Relaxed structures: R-3 ZnTiO3(10-14) on P2/c MgWO4(110)

1 cell of ZnTiO3(10-14) on 1 of MgWO4(110), with [1-210] along [001]; the film is strained by −1.7% and −3.2% in the plane and +2.6% along its normal. The learned potential PET-MAD placed the film on the substrate, for up to three pairs of terminations. DFT then relaxed up to 6 Å on each side of the interface, with the rest of the substrate held and the rest of the film rigid, and the same atoms of each slab alone.

The interface (12 Mg, 90 O, 14 Ti, 12 W and 14 Zn atoms), relaxed in r2SCAN+rVV10:
142
Lattice="4.9077 0 0 -0.0356 7.3233 0 0 0 56" pbc="T T F"
O 3.62 5.766 7.193
O 4.141 1.623 7.281
Mg 3.893 3.64 7.852
W 3.621 0.046 8
O 1.949 0.399 8.391
O 0.702 4.314 8.492
O 2.916 3.335 9.595
O 4.423 7.082 9.563
W 1.337 4.274 10.137
Mg 1.281 0.541 10.26
O 0.424 2.377 10.429
O 2.045 5.898 10.397
O 4.675 4.605 11.179
O 3.01 1.111 11.264
Mg 3.738 6.408 11.427
W 3.785 2.708 11.484
O 2.236 3.671 11.975
O 0.565 0.013 12.148
O 4.506 2.607 13.12
O 2.833 6.281 13.257
Mg 1.298 3.538 13.813
W 1.28 7.255 13.768
O 2.052 1.552 13.99
O 0.379 5.346 14.027
O 4.671 0.247 14.822
O 2.998 4.041 14.859
Mg 3.752 2.055 15.036
W 3.734 5.661 15.081
O 2.182 6.636 15.592
O 0.544 2.985 15.729
O 4.47 5.57 16.715
O 2.833 1.92 16.851
W 1.28 2.894 17.362
Mg 1.262 6.501 17.408
O 0.379 0.985 17.622
O 2.016 4.515 17.584
O 4.636 3.209 18.416
O 2.963 7.003 18.453
Mg 3.716 5.017 18.63
W 3.734 1.3 18.676
O 2.182 2.275 19.186
O 0.509 5.948 19.323
O 4.47 1.209 20.309
O 2.797 4.882 20.446
Mg 1.262 2.14 21.002
W 1.245 5.857 20.956
O 2.016 0.154 21.179
O 0.343 3.948 21.216
O 2.963 2.642 22.048
O 4.6 6.172 22.01
Mg 3.716 0.657 22.224
W 3.699 4.263 22.27
O 2.146 5.237 22.781
O 0.509 1.587 22.918
O 4.448 4.175 23.891
O 2.793 0.514 24.071
W 1.241 1.43 24.539
Mg 1.251 5.116 24.615
O 1.962 3.064 24.803
O 0.33 6.911 24.837
O 4.61 1.784 25.647
Mg 3.696 3.61 25.729
O 2.939 5.617 25.68
W 3.699 7.226 25.985
O 2.184 0.823 26.514
O 0.447 4.521 26.506
O 4.512 7.046 27.529
O 2.882 3.568 27.563
W 1.241 3.959 27.999
Mg 1.278 0.61 28.371
O 0.461 2.452 28.59
O 1.257 5.206 29.286
O 2.885 1.261 29.624
O 0.434 0.315 30.262
O 3.798 4.009 30.355
Ti 4.349 2.291 30.508
Zn 4.48 5.904 30.701
Ti 2.003 0.789 31.157
Zn 2.043 4.377 31.184
O 1.13 2.622 31.325
O 2.705 6.389 31.497
O 3.544 1.725 32.115
O 0.503 5.266 32.397
O 1.351 0.578 33.113
O 2.834 4.311 33.187
Ti 2.024 6.204 33.433
Zn 2.046 2.535 33.518
Zn 4.457 1.03 33.791
Ti 4.496 4.692 33.914
O 0.261 2.989 34.239
O 3.66 6.568 34.191
O 1.094 5.611 34.947
O 2.975 1.856 35.174
O 0.413 0.916 35.926
O 3.799 4.473 35.868
Ti 4.489 2.781 36.203
Zn 4.492 6.465 36.278
Zn 2.014 4.928 36.619
Ti 2.053 1.291 36.693
O 1.223 3.153 36.973
O 2.71 6.922 37.033
O 3.567 2.22 37.728
O 0.505 5.783 37.955
O 1.361 1.082 38.653
O 2.847 4.848 38.711
Ti 2.016 6.713 38.988
Zn 2.055 3.073 39.063
Zn 4.484 1.537 39.404
Ti 4.488 5.223 39.478
O 0.273 3.531 39.818
O 3.658 7.085 39.758
O 1.094 6.152 40.513
O 2.975 2.391 40.74
O 3.796 5.014 41.438
O 0.41 1.456 41.496
Ti 4.487 3.321 41.773
Zn 4.489 7.005 41.848
Zn 2.011 5.469 42.189
Ti 2.051 1.831 42.263
O 1.22 3.693 42.543
O 2.743 0.139 42.603
O 3.564 2.76 43.298
O 0.513 6.303 43.522
O 1.365 1.621 44.224
O 2.861 5.368 44.313
Ti 2.023 7.245 44.535
Zn 2.077 3.592 44.667
Zn 4.494 2.111 44.948
Ti 4.516 5.712 45.06
O 3.716 0.315 45.273
O 0.29 4.03 45.398
O 1.105 6.699 46.053
O 3.02 2.865 46.306
O 3.903 5.608 47.053
Zn 4.399 0.313 47.222
O 0.456 1.983 47.262
Ti 4.571 3.833 47.47
Zn 2.073 6.001 47.663
Ti 2.218 2.334 47.863
O 1.281 4.306 48.125
O 2.665 0.554 48.156
O 3.541 3.245 48.817

The strained slab of R-3 ZnTiO3(10-14) alone (42 O, 14 Ti and 14 Zn atoms), relaxed in r2SCAN+rVV10:
70
Lattice="4.9077 0 0 -0.0356 7.3233 0 0 0 33.6" pbc="T T F"
O 3.015 1.356 7.209
O 0.36 0.294 7.894
O 3.874 4.054 7.878
Ti 4.322 2.276 8.167
Zn 4.434 5.931 8.358
Ti 1.968 0.784 8.55
O 1.189 2.625 8.768
Zn 2.139 4.307 8.799
O 2.611 6.331 8.98
O 3.53 1.743 9.725
O 0.494 5.232 9.974
O 1.349 0.589 10.625
O 2.827 4.298 10.759
Ti 1.995 6.226 10.963
Zn 2.051 2.499 11.088
Zn 4.474 1.017 11.369
Ti 4.486 4.689 11.493
O 3.644 6.567 11.718
O 0.269 2.986 11.807
O 1.087 5.633 12.502
O 2.98 1.849 12.747
O 3.799 4.473 13.433
O 0.412 0.915 13.49
Ti 4.489 2.78 13.768
Zn 4.492 6.464 13.843
Zn 2.014 4.928 14.184
Ti 2.053 1.29 14.258
O 1.223 3.152 14.538
O 2.71 6.922 14.598
O 3.567 2.219 15.293
O 0.504 5.782 15.519
O 1.361 1.081 16.218
O 2.847 4.847 16.276
Zn 2.054 3.073 16.628
Ti 2.016 6.712 16.553
Zn 4.484 1.536 16.969
Ti 4.488 5.222 17.043
O 3.658 7.084 17.323
O 0.272 3.53 17.383
O 1.094 6.151 18.078
O 2.975 2.391 18.304
O 3.796 5.013 19.003
O 0.41 1.456 19.061
Ti 4.486 3.321 19.338
Zn 4.489 7.005 19.413
Ti 2.05 1.831 19.828
Zn 2.011 5.468 19.754
O 1.22 3.693 20.108
O 2.743 0.139 20.168
O 3.564 2.76 20.863
O 0.512 6.302 21.087
O 1.365 1.621 21.789
O 2.861 5.367 21.878
Ti 2.022 7.244 22.1
Zn 2.077 3.592 22.232
Zn 4.494 2.111 22.512
Ti 4.516 5.711 22.625
O 3.715 0.314 22.838
O 0.29 4.029 22.962
O 1.105 6.698 23.618
O 3.02 2.864 23.871
O 3.902 5.607 24.618
Zn 4.399 0.313 24.787
O 0.456 1.982 24.827
Ti 4.57 3.832 25.034
Zn 2.072 6.001 25.228
Ti 2.218 2.333 25.427
O 2.664 0.554 25.721
O 1.28 4.306 25.689
O 3.541 3.245 26.382

The interface (12 Mg, 90 O, 14 Ti, 12 W and 14 Zn atoms), relaxed in r2SCAN+rVV10:
142
Lattice="4.9077 0 0 -0.0356 7.3233 0 0 0 56" pbc="T T F"
O 0.696 4.562 7.138
O 2.887 3.343 8.376
W 1.377 4.323 8.671
O 2.064 6.041 9.027
O 0.525 2.422 9.079
Mg 1.477 0.68 9.237
O 3.265 1.077 9.891
O 4.712 4.629 9.855
W 3.843 2.811 10.172
Mg 3.684 6.301 10.265
O 2.331 3.688 10.778
O 0.55 7.303 10.891
O 4.561 2.617 11.82
O 2.819 6.275 12.039
Mg 1.321 3.545 12.52
W 1.272 7.258 12.542
O 2.065 1.538 12.728
O 0.365 5.347 12.784
O 4.671 0.247 13.579
O 2.998 4.041 13.616
Mg 3.752 2.055 13.793
W 3.734 5.661 13.838
O 2.182 6.636 14.349
O 0.544 2.985 14.486
O 4.47 5.57 15.472
O 2.833 1.92 15.609
W 1.28 2.894 16.119
Mg 1.262 6.501 16.165
O 2.016 4.515 16.341
O 0.379 0.985 16.379
O 4.636 3.209 17.173
O 2.963 7.003 17.211
W 3.734 1.3 17.433
Mg 3.716 5.017 17.387
O 2.182 2.275 17.943
O 0.509 5.948 18.08
O 4.47 1.209 19.066
O 2.797 4.882 19.203
W 1.245 5.857 19.713
Mg 1.262 2.14 19.759
O 2.016 0.154 19.936
O 0.343 3.948 19.973
O 2.963 2.642 20.805
O 4.6 6.172 20.767
Mg 3.716 0.657 20.981
W 3.699 4.263 21.027
O 2.146 5.237 21.538
O 0.509 1.587 21.675
O 4.434 4.172 22.66
O 2.797 0.521 22.797
W 1.245 1.496 23.308
Mg 1.227 5.102 23.353
O 1.981 3.117 23.53
O 0.308 6.91 23.567
O 4.608 1.81 24.369
O 2.934 5.624 24.425
Mg 3.676 3.622 24.579
W 3.677 7.234 24.639
O 2.156 0.892 25.122
O 0.471 4.54 25.235
O 2.643 3.431 26.348
O 4.362 7.199 26.307
Mg 1.23 0.808 26.887
W 1.121 4.589 26.927
O 1.878 6.192 27.105
O 0.18 2.496 27.2
O 4.431 4.839 27.785
W 3.498 2.87 28.076
O 2.776 1.185 28.251
Mg 3.619 6.585 28.306
O 1.949 3.968 28.571
O 0.396 7.119 29.599
O 3.963 3.193 29.726
O 2.892 6.09 30.174
O 1.451 2.346 30.606
Ti 1.936 0.666 30.653
Zn 2.039 4.295 30.685
Ti 4.452 6.482 31.138
O 3.627 0.927 31.447
Zn 4.598 2.643 31.442
O 0.318 4.824 31.57
O 1.111 0.068 32.185
O 2.987 3.682 32.485
O 3.78 6.283 33.146
O 0.401 2.686 33.316
Ti 4.504 4.615 33.494
Zn 4.521 0.88 33.623
Zn 2.002 6.733 33.878
Ti 2.09 3.099 33.998
O 2.739 1.379 34.316
O 1.229 4.961 34.276
O 3.58 4.018 35.026
O 0.558 0.237 35.256
O 1.38 2.867 35.951
O 2.866 6.633 36.009
Ti 2.07 1.175 36.286
Zn 2.073 4.859 36.361
Zn 4.503 3.322 36.702
Ti 4.506 7.008 36.776
O 3.712 1.547 37.056
O 0.291 5.316 37.116
O 1.148 0.614 37.811
O 2.993 4.177 38.037
O 3.815 6.799 38.736
O 0.428 3.242 38.794
Zn 4.543 1.468 39.146
Ti 4.505 5.107 39.071
Zn 2.03 7.254 39.487
Ti 2.069 3.617 39.561
O 1.239 5.479 39.841
O 2.761 1.925 39.901
O 3.583 4.546 40.596
O 0.556 0.786 40.823
O 1.377 3.408 41.521
O 2.863 7.174 41.579
Ti 2.068 1.715 41.856
Zn 2.07 5.4 41.931
Ti 4.539 0.225 42.346
Zn 4.5 3.863 42.272
O 3.709 2.088 42.626
O 0.289 5.857 42.686
O 1.145 1.154 43.382
O 3.001 4.697 43.605
O 3.854 0.015 44.307
O 0.442 3.762 44.396
Ti 4.511 5.639 44.618
Zn 4.566 1.986 44.75
Zn 2.075 0.506 45.031
Ti 2.097 4.106 45.143
O 1.261 6.033 45.356
O 2.779 2.424 45.48
O 3.594 5.093 46.136
O 0.602 1.259 46.389
O 1.484 4.002 47.136
O 2.945 0.377 47.346
Zn 1.944 6.031 47.305
Ti 2.152 2.227 47.553
Zn 4.561 4.395 47.746
Ti 4.707 0.728 47.946
O 3.769 2.701 48.208
O 0.21 6.272 48.239
O 1.122 1.64 48.9
